Relaxed surfaces of SrK2NaCaY3Mn4O16 (P-1)

Miller indices refer to the conventional cell with roughly a = 7.4 Å, b = 7.5 Å, c = 12.3 Å, alpha = 89.8°, beta = 89.8°, gamma = 89.6°. A slab's termination, or an adsorbate's site, needn't be the most stable one. Unless it was free, the lattice is the bulk crystal's, which may come from another functional.

A (1-11) slab (6 Ca, 12 K, 24 Mn, 6 Na, 96 O, 6 Sr and 18 Y atoms, net moment 72 μB), relaxed in r2SCAN:
168
Lattice="10.569 0 0 -5.2115 13.3845 0 0 0 30.0628" pbc="T T F"
O 8.224 4.871 7.921
K 5.445 5.426 7.941
Mn 8.05 3.212 7.993
O 2.713 5.039 8.188
Sr 0.317 4.99 8.443
O 6.635 2.462 8.507
O 3.992 1.776 8.567
O 9.39 2.383 8.612
Mn 3.192 3.429 8.766
Y 0.21 11.497 8.832
Ca 5.08 11.54 8.81
O 1.456 2.605 8.881
O -1.099 9.582 8.99
O 2.8 11.962 8.992
O -1.939 12.088 9.008
O 1.435 9.6 9.089
O 4.163 9.532 9.185
O 6.657 9.874 9.156
K 2.801 7.355 9.293
Na -2.386 7.647 9.36
O 0.054 7.145 9.513
O 5.807 7.381 9.523
O 5.785 0.181 9.62
O 0.123 0.253 9.645
Y 2.458 0.516 9.659
Y 7.978 0.522 9.768
Mn 5.236 1.939 9.935
O 4.624 3.761 10.001
Mn 0.131 8.874 10.051
Mn 5.489 8.923 10.074
Mn 0.107 2.264 10.159
Y -2.387 10.614 10.643
O 0.03 4.022 10.658
Y 2.761 10.497 10.833
K 7.937 4.137 10.94
O 0.117 10.94 10.967
O 3.988 1.358 11.188
O 5.002 11.02 11.175
O 9.276 1.649 11.311
O 6.62 1.947 11.299
O 1.334 1.728 11.385
Na 2.408 4.038 11.392
O 4.057 8.501 11.508
O 1.404 8.631 11.535
O -1.28 8.724 11.457
O 6.673 9.002 11.568
O -2.866 12.632 11.736
K 5.254 6.142 11.806
O 7.96 6.502 11.807
O 2.664 12.77 11.764
Sr -0.003 6.376 11.892
O 2.528 6.226 12.045
Ca 0.185 12.978 11.952
Y 5.386 13.02 11.995
Mn 2.676 1.24 12.642
Mn 7.927 1.339 12.633
Mn 2.699 7.893 12.595
Mn -2.59 8.083 12.574
Ca 0.026 9.658 13.24
O 2.886 2.877 13.271
Y 5.229 9.621 13.264
Sr 5.343 2.907 13.352
O 7.908 2.905 13.419
K 0.033 3.005 13.416
O 2.924 10.031 13.438
O -2.466 9.939 13.604
O 3.94 0.396 13.683
O 9.219 0.477 13.702
O 6.578 0.627 13.693
O 1.338 0.622 13.759
O 3.98 7.597 13.948
O -1.245 7.66 13.873
O 6.624 7.772 13.926
O 1.397 7.862 14.021
O 5.543 11.698 14.055
O 0.244 5.437 14.235
K 8.026 5.288 14.292
O 0.284 11.686 14.277
Y 2.611 12.037 14.314
Na 2.7 5.325 14.366
O 5.346 5.258 14.409
Y -2.683 11.97 14.401
Mn 5.284 0.23 15.046
Mn 0.104 7.001 15.004
Mn 5.337 6.984 15.016
Mn -0.051 0.213 15.059
Na 7.922 1.889 15.697
O 5.276 1.956 15.654
Y -2.476 8.629 15.662
Y 2.799 8.561 15.749
O -0.191 1.777 15.828
K 2.596 1.926 15.771
O 5.126 8.912 15.786
O -0.133 8.901 16.007
O 4.013 12.736 16.041
O -1.214 12.826 16.137
O 1.43 13.001 16.115
O -3.914 12.939 16.19
O -1.285 6.592 16.303
O 4.044 6.586 16.37
O 1.403 6.737 16.361
O 6.681 6.818 16.38
O -2.693 10.659 16.458
K 0.02 4.209 16.646
O 2.713 4.309 16.644
O 2.486 10.567 16.625
Sr 5.278 4.307 16.711
O 7.735 4.336 16.792
Ca 5.384 10.94 16.822
Y 0.181 10.977 16.798
Mn 2.694 5.875 17.43
Mn 7.946 5.974 17.421
Mn -2.569 12.516 17.489
Mn 2.711 12.705 17.468
O 8.094 0.988 18.017
Y 0.024 7.578 18.068
Ca 5.225 7.62 18.111
Sr 0.055 0.837 18.17
O 2.661 0.712 18.256
K 5.367 1.072 18.256
O 2.746 7.828 18.299
O -2.293 7.966 18.327
O -1.263 11.597 18.495
O 4.006 11.968 18.527
O -3.879 11.874 18.606
O 1.353 12.097 18.554
Na 8.214 3.176 18.671
O -1.281 5.486 18.678
O 4.002 5.267 18.763
O 1.346 5.565 18.752
O 6.633 5.856 18.875
O 0.408 9.578 18.887
K 2.685 3.077 19.123
O 5.293 9.658 19.095
Y 2.649 10.102 19.229
O 0.022 3.192 19.405
Y -2.771 9.984 19.42
Mn -0.055 4.95 19.903
Mn -0.079 11.675 19.988
Mn 5.279 11.724 20.012
O 5.998 3.453 20.062
Mn 5.385 5.275 20.128
Y 2.644 6.692 20.294
Y -2.406 6.698 20.403
O -0.071 6.961 20.418
O 4.837 7.033 20.443
O -0.002 0.068 20.55
O -0.397 13.218 20.54
Na -2.773 12.951 20.703
K 2.609 13.243 20.77
O -1.247 10.724 20.907
O 1.247 11.066 20.877
O 3.975 10.998 20.974
O -3.22 8.511 21.055
O 2.61 8.636 21.071
O -4.06 11.017 21.073
O -1.403 4.609 21.182
Y 5.2 9.101 21.231
Mn 7.429 3.785 21.297
Ca 0.33 9.058 21.253
O 1.231 4.831 21.451
O 6.629 5.438 21.496
Sr -0.264 2.224 21.62
O 3.987 4.752 21.556
O 7.908 2.175 21.875
K 5.176 1.788 22.122
O 2.397 2.343 22.142
Mn 2.572 4.002 22.07
